Relaxed structures: I4/mmm TiH2(112) on Pnma YF3(010)

2 cells of TiH2(112) on 1 of YF3(010), with [1-10] along [001]; the film is strained by +3.6% and −3.9% in the plane and +0.6% along its normal. The learned potential PET-MAD placed the film on the substrate, for up to three pairs of terminations. DFT then relaxed up to 6 Å on each side of the interface, with the rest of the substrate held and the rest of the film rigid, and the same atoms of each slab alone.

The interface (36 F, 28 H, 14 Ti and 12 Y atoms), relaxed in r2SCAN+rVV10:
90
Lattice="4.3396 0 0 0 6.3697 0 0 0 44.8" pbc="T T F"
F 3.741 1.006 6.988
F 2.769 4.191 6.988
F 1.725 0.131 8.213
F 0.448 3.318 8.213
Y 2.512 2.375 8.257
Y 3.999 5.559 8.256
F 3.79 1.052 9.573
F 2.72 4.237 9.574
F 1.651 2.14 10.408
F 0.52 5.327 10.408
Y 0.273 0.836 11.7
F 3.97 3.051 11.709
Y 1.893 4.021 11.7
F 2.541 6.234 11.709
F 1.659 2.127 12.988
F 0.511 5.311 12.988
F 3.829 1.058 13.85
F 2.68 4.243 13.85
F 1.801 0.134 15.128
Y 2.441 2.351 15.128
F 0.369 3.319 15.128
Y 4.068 5.535 15.128
F 3.829 1.058 16.405
F 2.68 4.243 16.405
F 1.659 2.127 17.268
F 0.511 5.311 17.268
Y 0.272 0.834 18.545
F 3.97 3.051 18.545
Y 1.898 4.019 18.545
F 2.539 6.236 18.545
F 1.659 2.127 19.823
F 0.511 5.311 19.823
F 3.829 1.058 20.685
F 2.68 4.243 20.685
F 1.795 0.138 21.959
Y 2.44 2.355 21.961
F 0.37 3.324 21.957
Y 4.063 5.536 21.961
F 3.809 1.053 23.249
F 2.696 4.234 23.259
F 1.624 2.135 24.09
F 0.539 5.318 24.09
Y 0.258 0.827 25.376
F 3.924 3.059 25.431
Y 1.886 4.01 25.405
F 2.581 6.232 25.412
F 1.602 2.122 26.581
F 0.567 5.363 26.596
H 0.09 0.708 28.345
H 2.219 3.905 28.26
H 2.191 0.593 28.415
H 0.108 3.781 28.424
Ti 1.229 2.26 28.667
Ti 1.08 5.421 28.678
Ti 3.298 0.63 29.934
Ti 3.306 3.813 29.93
H 0.027 2.22 30.045
H 2.299 2.224 30.091
H 2.255 5.403 30.065
H 4.316 5.407 30.079
H 0.045 0.603 31.549
H 2.213 0.593 31.547
H 0.039 3.777 31.547
H 2.213 3.788 31.545
Ti 1.133 2.19 31.593
Ti 1.119 5.376 31.593
Ti 3.294 0.56 33.098
H 0.023 2.152 33.099
H 2.224 2.152 33.098
Ti 3.294 3.745 33.098
H 0.023 5.337 33.099
H 2.224 5.337 33.098
H 0.05 0.49 34.64
H 2.199 0.489 34.64
Ti 1.124 2.079 34.612
H 0.05 3.675 34.64
H 2.199 3.674 34.64
Ti 1.124 5.264 34.612
H 2.293 2.047 36.079
H 4.298 2.046 36.078
H 2.293 5.232 36.079
H 4.298 5.231 36.078
Ti 3.296 0.454 36.235
Ti 3.296 3.639 36.235
Ti 1.124 2.043 37.405
Ti 1.124 5.228 37.405
H 0.087 0.447 37.79
H 2.164 0.448 37.791
H 0.087 3.632 37.79
H 2.164 3.633 37.791

The strained slab of I4/mmm TiH2(112) alone (28 H and 14 Ti atoms), relaxed in r2SCAN+rVV10:
42
Lattice="4.3396 0 0 0 6.3697 0 0 0 22.4" pbc="T T F"
H 0.063 0.611 6.503
H 2.159 0.611 6.504
H 0.063 3.796 6.503
H 2.159 3.796 6.504
Ti 1.111 2.203 6.87
Ti 1.111 5.388 6.87
Ti 3.282 0.603 8.044
Ti 3.282 3.788 8.044
H 2.277 2.196 8.212
H 4.287 2.196 8.212
H 2.277 5.381 8.211
H 4.287 5.381 8.212
H 0.021 0.59 9.667
H 2.204 0.59 9.667
Ti 1.113 2.184 9.685
H 0.021 3.775 9.667
H 2.203 3.775 9.667
Ti 1.113 5.369 9.684
Ti 3.282 0.565 11.203
H 0.012 2.157 11.204
H 2.213 2.157 11.203
Ti 3.282 3.75 11.203
H 0.012 5.342 11.204
H 2.213 5.342 11.203
H 0.039 0.495 12.745
H 2.187 0.494 12.745
Ti 1.113 2.084 12.717
H 0.039 3.68 12.745
H 2.187 3.679 12.745
Ti 1.113 5.269 12.717
H 2.281 2.052 14.184
H 4.286 2.051 14.183
H 2.281 5.237 14.184
H 4.286 5.236 14.183
Ti 3.285 0.459 14.34
Ti 3.285 3.644 14.34
Ti 1.112 2.048 15.51
Ti 1.112 5.233 15.51
H 0.076 0.452 15.895
H 2.152 0.453 15.896
H 0.076 3.637 15.895
H 2.152 3.638 15.896
